Relaxed crystal structures

ThTaO3(BO3) (Cmcm), relaxed in r2SCAN:
{"group": "Cmcm", "cell": {"a": 3.919, "b": 13.075, "c": 9.301}, "sites": [["Th", "4a", 0, 0, 0], ["Ta", "4c", 0, 0.3261, 0.25], ["B", "4c", 0, 0.1387, 0.25], ["O", "4c", 0, 0.0347, 0.25], ["O", "4c", 0, 0.8301, 0.25], ["O", "8f", 0, 0.1919, 0.124], ["O", "8f", 0, 0.4177, 0.0863]]}

TlTa(BO3)2 (P-3), relaxed in r2SCAN:
{"group": "P-3", "cell": {"a": 5.044, "c": 7.136}, "sites": [["Ta", "1a", 0, 0, 0], ["Tl", "1b", 0, 0, 0.5], ["B", "2d", "2/3", "1/3", 0.16], ["O", "6g", 0.3594, 0.1252, 0.1632]]}

TlTa(BO3)2 (Ama2), relaxed in r2SCAN:
{"group": "Ama2", "cell": {"a": 7.633, "b": 7.505, "c": 9.78}, "sites": [["Tl", "4b", 0.25, 0.9703, 0.612], ["Ta", "4a", 0, 0, 0.0014], ["B", "8c", -0.002, 0.1644, 0.2918], ["O", "8c", 0.0295, 0.1776, 0.1559], ["O", "8c", 0.9654, 0.3103, 0.3682], ["O", "4a", 0, 0, 0.359], ["O", "4b", 0.25, 0.9555, 0.001]]}
